Relaxed surfaces of RuPdIr2Te8 (P-1)

Miller indices refer to the conventional cell with roughly a = 10.2 Å, b = 16.0 Å, c = 5.4 Å, alpha = 90.0°, beta = 90.6°, gamma = 78.7°. A slab's termination, or an adsorbate's site, needn't be the most stable one. Unless it was free, the lattice is the bulk crystal's, which may come from another functional.

A (10-1) slab (18 Ir, 9 Pd, 9 Ru and 72 Te atoms), relaxed in r2SCAN+rVV10 with the first 44 atoms held:
108
Lattice="11.5056 0 0 2.8143 15.864 0 0 0 28.6398" pbc="T T F"
Te 6.033 5.006 11.925
Te 6.791 9.105 11.945
Te 5.352 1.095 11.952
Te 7.44 13.009 12.011
Te 12.987 12.023 12.174
Te 10.79 0.1 12.264
Te 11.511 4.131 12.273
Te 12.241 8.065 12.26
Pd 1.281 1.824 12.856
Ir 2.01 5.791 12.889
Ir 2.722 9.763 12.885
Ir 3.416 13.718 12.884
Te 8.228 2.629 13.546
Te 8.975 6.597 13.545
Te 9.644 10.571 13.56
Te 10.347 14.549 13.562
Ru 5.634 3.084 13.675
Pd 6.346 7.066 13.702
Ru 7.058 11.048 13.73
Ru 7.753 14.998 13.702
Te 3.049 3.561 13.844
Te 5.16 15.447 13.842
Te 3.717 7.535 13.86
Te 4.465 11.502 13.859
Ir 9.276 0.414 14.52
Ir 9.97 4.369 14.52
Ir 10.682 8.341 14.515
Pd 11.411 12.308 14.548
Te 11.957 6.067 15.144
Te 12.687 10.001 15.131
Te 13.408 14.032 15.14
Te 11.211 2.108 15.23
Te 5.253 1.122 15.394
Te 5.902 5.027 15.459
Te 6.659 9.126 15.479
Te 7.34 13.037 15.452
Te 7.822 0.662 16.695
Te 8.503 4.573 16.667
Te 9.26 8.672 16.687
Te 9.909 12.576 16.753
Te 3.951 11.59 16.917
Te 2.475 3.698 17.015
Te 3.205 7.632 17.003
Te 4.569 15.531 17.006
Te 3.17 1.362 7.321
Te 5.072 13.384 7.354
Te 8.308 0.57 7.566
Te 9.028 4.588 7.59
Te 9.752 8.486 7.585
Te 10.463 12.428 7.558
Pd 10.259 2.301 8.238
Te 0.806 3.957 8.165
Ir 10.988 6.232 8.327
Te 1.487 7.909 8.388
Ir 11.661 10.161 8.375
Ir 12.303 14.165 8.352
Te 7.821 15.196 8.508
Te 7.106 10.996 8.638
Te 5.796 3.113 8.721
Te 6.456 7.041 8.778
Te 11.323 0.022 9.004
Ru 3.215 3.386 9.105
Te 13.477 11.933 9.095
Ru 5.138 15.405 9.118
Ru 4.559 11.564 9.184
Pd 3.912 7.482 9.313
Ir 6.804 0.86 9.813
Ir 8.244 8.762 9.837
Pd 8.913 12.717 9.787
Ir 7.551 4.827 9.869
Te 9.53 6.504 10.416
Te 10.209 10.356 10.459
Te 10.834 14.466 10.474
Te 8.714 2.561 10.573
Te 2.748 1.537 10.689
Te 3.354 5.369 10.683
Te 4.172 9.601 10.74
Te 4.865 13.478 10.765
Pd 3.77 1.387 17.64
Ir 4.451 5.355 17.624
Ir 5.155 9.324 17.594
Ir 5.865 13.293 17.597
Te 11.443 6.188 18.123
Te 10.731 2.184 18.285
Ru 10.185 14.574 18.287
Ru 8.188 2.645 18.376
Pd 8.795 6.635 18.366
Te 12.131 10.211 18.361
Ru 9.558 10.586 18.4
Te 6.883 11.073 18.745
Te 5.547 3.14 18.788
Te 6.12 7.114 18.779
Te 7.643 14.898 18.817
Ir 3.181 15.851 19.125
Ir 0.92 4.007 19.161
Ir 1.611 7.899 19.154
Pd 2.449 11.933 19.219
Te 12.584 14.324 19.416
Te 3.649 9.573 19.834
Te 2.224 1.723 19.86
Te 2.95 5.653 19.862
Te 4.421 13.611 19.885
Te 7.813 0.665 20.13
Te 9.521 12.654 20.116
Te 8.406 4.622 20.207
Te 9.099 8.646 20.206
Te 11.626 7.761 21.245
Te 11.074 4.631 21.256

A (10-1) slab (18 Ir, 9 Pd, 9 Ru and 72 Te atoms), relaxed in r2SCAN+rVV10 with the first 44 atoms held:
108
Lattice="11.5056 0 0 2.8143 15.864 0 0 0 28.4833" pbc="T T F"
Te 2.883 1.528 11.73
Te 3.564 5.439 11.703
Te 4.321 9.538 11.723
Te 4.97 13.442 11.789
Te 8.321 0.533 12.042
Te 9.771 8.498 12.038
Te 10.518 12.457 11.952
Te 9.042 4.564 12.051
Pd 10.317 2.257 12.634
Ir 11.047 6.224 12.667
Ir 11.758 10.196 12.663
Ir 12.452 14.151 12.662
Te 5.758 3.062 13.324
Te 6.506 7.03 13.323
Te 7.174 11.004 13.338
Te 7.877 14.982 13.34
Ru 3.165 3.517 13.453
Pd 3.877 7.499 13.48
Ru 4.589 11.481 13.507
Ru 5.284 15.431 13.48
Te 11.382 0.016 13.62
Te 12.085 3.994 13.622
Te 12.753 7.968 13.637
Te 13.501 11.936 13.636
Ir 6.807 0.847 14.298
Ir 7.501 4.802 14.298
Ir 8.212 8.774 14.293
Pd 8.942 12.741 14.326
Te 9.488 6.5 14.922
Te 10.217 10.434 14.909
Te 10.938 14.465 14.918
Te 8.741 2.541 15.008
Te 2.783 1.555 15.171
Te 3.432 5.46 15.237
Te 4.871 13.47 15.23
Te 4.19 9.559 15.257
Te 6.033 5.006 16.445
Te 5.352 1.095 16.473
Te 6.791 9.105 16.465
Te 7.44 13.009 16.531
Te 12.987 12.023 16.695
Te 10.79 0.1 16.784
Te 11.511 4.131 16.793
Te 12.241 8.065 16.781
Te 5.835 0.993 7.356
Te 6.552 4.981 7.373
Te 7.292 8.935 7.357
Te 8.016 12.897 7.362
Te 9.154 0.355 7.937
Pd 7.815 2.685 7.973
Te 9.846 4.41 8.011
Ir 8.49 6.658 8.094
Ir 9.19 10.641 8.137
Ir 9.875 14.636 8.135
Te 10.482 8.362 8.194
Te 3.212 3.516 8.523
Te 3.98 7.47 8.531
Te 4.579 11.424 8.514
Te 5.313 15.476 8.481
Te 11.043 12.39 8.859
Ru 12.189 3.915 8.993
Ru 13.612 11.962 9.042
Ru 2.812 15.843 8.96
Pd 1.428 7.924 9.078
Ir 4.341 1.281 9.592
Ir 5.049 5.244 9.612
Ir 5.752 9.206 9.592
Pd 6.438 13.177 9.578
Te 7.008 6.941 10.179
Te 7.712 10.855 10.225
Te 8.42 14.924 10.231
Te 6.249 2.982 10.284
Te 11.746 1.956 10.426
Te 12.389 5.846 10.493
Te 13.193 10.03 10.52
Te 13.885 13.952 10.515
Pd 1.283 1.825 17.394
Ir 1.979 5.799 17.401
Ir 2.701 9.755 17.381
Ir 3.4 13.723 17.383
Te 8.199 2.635 17.951
Te 8.974 6.582 17.995
Ru 5.645 3.093 18.112
Te 9.659 10.558 18.067
Te 10.333 14.561 18.068
Ru 7.79 15.005 18.145
Pd 6.346 7.061 18.166
Ru 7.127 11.021 18.164
Te 3.035 3.585 18.537
Te 4.447 11.501 18.522
Te 5.152 15.43 18.533
Te 3.659 7.537 18.565
Ir 9.249 0.436 18.915
Ir 9.93 4.353 18.92
Ir 10.66 8.325 18.908
Pd 11.43 12.316 18.934
Te 11.246 2.105 19.622
Te 11.936 6.05 19.642
Te 12.687 9.998 19.621
Te 13.41 14.042 19.638
Te 5.265 1.149 19.957
Te 5.942 5.008 19.974
Te 6.708 9.089 20.002
Te 7.401 13.03 19.975
Te 7.899 0.927 21.052
Te 8.488 4.346 21.056
Te 9.182 8.386 21.076
Te 9.976 12.868 21.075

A (100) slab (12 Ir, 6 Pd, 6 Ru and 48 Te atoms), relaxed in r2SCAN+rVV10:
72
Lattice="5.3643 0 0 -0.0149 16.1117 0 0 0 33.233" pbc="T T F"
Te 1.331 10.019 7.331
Te 1.329 14.168 7.323
Te 1.312 2.02 7.4
Te 1.367 6.046 7.353
Pd 2.615 12.094 8.439
Ir 2.602 0.013 8.523
Ir 2.603 4.024 8.521
Ir 2.616 8.065 8.518
Te 4.183 6.046 9.079
Te 4.207 10.077 9.117
Te 4.193 14.122 9.121
Te 4.17 2.013 9.174
Te 1.43 8.131 10.748
Te 1.435 0.003 10.779
Te 1.451 3.981 10.759
Te 1.384 12.096 10.794
Ru 5.317 2.017 11.615
Pd 5.284 6.054 11.615
Ru 5.268 10.093 11.61
Ru 5.283 14.096 11.612
Te 3.811 0.003 12.438
Te 3.771 3.976 12.509
Te 3.74 8.125 12.484
Te 3.747 12.1 12.462
Te 1.027 2.03 14.009
Te 0.997 10.091 13.996
Te 1.002 14.096 13.998
Te 1.03 6.053 14.05
Pd 2.571 0.005 14.812
Ir 2.532 4.041 14.816
Ir 2.525 8.08 14.804
Ir 2.518 12.094 14.8
Te 3.911 10.094 15.885
Te 3.866 2.053 16.006
Te 3.861 6.062 15.974
Te 3.864 14.071 15.999
Te 1.281 8.044 17.227
Te 1.268 12.138 17.234
Te 1.236 0.003 17.348
Te 1.286 4.035 17.259
Ir 2.622 2.017 18.429
Ir 2.615 6.056 18.417
Pd 2.576 10.093 18.421
Ir 2.614 14.114 18.433
Te 4.149 0.006 19.237
Te 4.117 4.044 19.183
Te 4.12 8.068 19.224
Te 4.13 12.113 19.235
Te 1.407 1.972 20.749
Te 1.376 6.121 20.724
Te 1.335 10.094 20.795
Te 1.385 14.109 20.771
Ru 5.243 0.004 21.623
Pd 5.228 4.043 21.618
Ru 5.194 8.08 21.618
Ru 5.213 12.112 21.621
Te 3.748 14.113 22.439
Te 3.717 1.966 22.485
Te 3.696 6.116 22.474
Te 3.712 10.094 22.454
Te 0.94 0.02 24.116
Te 0.977 8.084 24.059
Te 0.939 12.087 24.112
Te 0.964 4.051 24.154
Ir 2.531 2.032 24.715
Ir 2.544 6.073 24.712
Ir 2.545 10.084 24.71
Pd 2.517 14.115 24.794
Te 3.834 8.078 25.833
Te 3.816 0.078 25.902
Te 3.78 4.051 25.88
Te 3.803 12.041 25.91

A (001) slab (12 Ir, 6 Pd, 6 Ru and 48 Te atoms), relaxed in r2SCAN+rVV10 with the first 24 atoms held:
72
Lattice="10.2141 0 0 3.1623 15.7983 0 0 0 25.5831" pbc="T T F"
Ru 10.974 3.944 11.441
Ru 10.179 0.012 11.468
Pd 11.76 7.911 11.468
Ru 12.546 11.879 11.495
Te 3.095 3.481 12.574
Te 3.925 7.432 12.594
Te 4.677 11.391 12.59
Te 5.467 15.353 12.591
Te 5.85 0.846 12.849
Te 8.34 12.713 12.808
Te 9.755 2.15 12.94
Te 6.654 4.861 12.86
Te 7.472 8.779 12.864
Te 10.464 6.044 12.977
Te 11.299 10.128 13.009
Te 12.08 14.02 12.979
Ir 3.476 1.367 14.105
Ir 4.258 5.306 14.101
Ir 5.058 9.261 14.1
Pd 5.856 13.215 14.141
Pd 7.414 2.62 14.159
Ir 8.212 6.574 14.2
Ir 9.012 10.529 14.199
Ir 9.794 14.468 14.195
Te 4.397 7.232 7.285
Te 6.608 5.139 7.411
Te 5.815 0.883 7.548
Te 7.65 8.82 7.484
Te 8.316 12.735 7.538
Te 2.963 3.527 7.577
Te 4.593 11.271 7.612
Te 5.375 15.307 7.562
Pd 7.28 2.663 8.894
Ir 5.397 9.084 8.935
Ir 3.552 1.322 9.015
Ir 4.497 5.189 9.034
Ir 8.096 6.652 8.973
Ir 8.923 10.595 8.968
Pd 5.981 13.126 9.013
Ir 9.639 14.515 8.975
Te 1.944 5.517 9.594
Te 2.881 9.858 9.679
Te 3.43 13.777 9.803
Te 1.098 1.776 9.871
Te 8.754 4.444 10.134
Te 7.879 0.473 10.256
Te 9.501 8.405 10.252
Te 6.71 10.894 10.32
Te 10.247 12.365 10.328
Te 7.458 14.978 10.314
Te 4.953 3.037 10.381
Te 5.88 6.951 10.37
Te 1.222 1.802 15.324
Te 2.002 5.694 15.281
Te 2.846 9.761 15.317
Te 3.518 13.657 15.319
Te 5.019 3.106 15.472
Te 5.824 7.057 15.48
Te 6.648 10.96 15.49
Te 7.434 14.976 15.489
Te 9.245 8.429 15.844
Te 10.118 12.382 15.839
Te 7.773 0.442 15.879
Te 8.552 4.473 15.856
Pd 1.6 7.884 16.649
Ru 10.854 3.965 16.719
Ru 12.441 11.858 16.748
Ru 10.096 0.012 16.756
Te 11.326 5.913 18.341
Te 11.834 9.925 18.337
Te 10.398 2.025 18.367
Te 2.841 13.795 18.362

A (011) slab (18 Ir, 9 Pd, 9 Ru and 72 Te atoms), relaxed in r2SCAN+rVV10 with the first 54 atoms held:
108
Lattice="10.2141 0 0 3.1978 16.6726 0 0 0 30.2969" pbc="T T F"
Ir 9.048 9.079 11.604
Te 12.116 12.777 11.571
Te 5.503 14.164 11.633
Te 5.833 5.393 11.657
Ru 0.76 2.017 11.956
Te 9.381 6.581 12.346
Te 9.047 15.304 12.293
Te 2.841 8.018 12.43
Pd 5.892 11.641 12.413
Te 12.953 16.509 12.798
Te 3.095 1.214 12.88
Te 6.651 9.1 12.921
Ir 9.829 12.809 12.867
Pd 1.546 5.765 13.258
Te 6.654 2.429 13.595
Te 10.211 10.315 13.636
Ir 6.674 15.393 13.649
Te 3.55 11.694 13.718
Te 10.464 3.511 14.086
Pd 10.612 16.562 14.104
Te 3.925 4.949 14.17
Te 7.456 12.899 14.223
Ru 2.332 9.513 14.56
Ir 4.258 2.451 14.912
Te 7.472 6.137 14.859
Te 11.001 14.038 14.884
Te 4.388 15.425 14.945
Ir 8.212 3.619 15.414
Te 11.299 7.368 15.43
Te 4.677 8.698 15.44
Te 8.128 16.608 15.527
Ru 3.127 13.244 15.8
Te 8.34 9.879 16.072
Te 8.593 1.117 16.159
Te 1.971 2.448 16.169
Ir 5.058 6.196 16.185
Te 5.798 3.678 16.74
Ir 9.012 7.365 16.687
Te 12.08 11.063 16.654
Te 5.467 12.45 16.716
Ru 0.724 0.302 17.039
Te 9.345 4.866 17.429
Te 9.012 13.589 17.376
Te 2.806 6.304 17.513
Pd 5.856 9.926 17.495
Ir 9.794 11.095 17.95
Te 12.918 14.794 17.881
Te 6.616 7.386 18.004
Te 6.257 16.173 17.963
Pd 1.51 4.05 18.341
Te 6.619 0.715 18.678
Te 10.175 8.601 18.719
Ir 6.638 13.678 18.732
Te 3.515 9.979 18.801
Te 5.819 0.399 7.271
Te 3.098 9.575 7.64
Te 3.081 2.867 7.914
Ir 9.723 14.647 8.135
Te 6.674 4.135 8.511
Te 10.211 12.15 8.479
Pd 1.787 7.467 8.589
Te 3.682 13.345 8.709
Ir 3.621 0.464 8.866
Te 4.256 6.602 8.905
Te 10.52 5.362 9.003
Pd 7.347 1.618 9.123
Te 7.48 14.693 9.326
Ru 2.2 11.283 9.532
Te 1.136 0.507 9.727
Te 7.513 7.86 9.749
Te 11.163 15.831 9.769
Ir 4.366 4.099 9.919
Te 4.757 10.369 10.09
Ir 8.268 5.342 10.362
Te 11.253 9.147 10.353
Te 4.965 1.667 10.623
Ru 3.149 14.896 10.791
Te 8.654 2.833 11.033
Te 1.996 4.165 11.039
Te 8.396 11.602 10.976
Ir 5.144 7.873 11.093
Te 10.456 1.795 19.246
Pd 10.557 14.817 19.231
Te 3.845 3.206 19.305
Te 7.409 11.182 19.301
Ru 2.289 7.843 19.612
Te 7.399 4.35 19.761
Te 4.38 13.66 19.911
Ir 4.22 0.708 19.967
Te 10.933 12.095 20.23
Ir 8.109 1.91 20.461
Te 1.148 5.588 20.632
Te 4.565 6.92 20.59
Te 8.173 14.874 20.575
Ru 3.307 11.528 20.745
Ir 5.195 4.445 21.122
Te 8.376 8.1 21.065
Te 11.796 16.041 21.344
Te 1.969 0.58 21.391
Ir 8.886 5.643 21.38
Te 11.907 9.52 21.623
Te 5.749 1.951 21.838
Ru 3.885 15.107 21.839
Te 5.416 10.703 21.994
Pd 5.982 8.127 22.359
Te 9.133 3.266 22.512
Te 6.728 5.548 22.989
Te 4.142 13.022 23.3
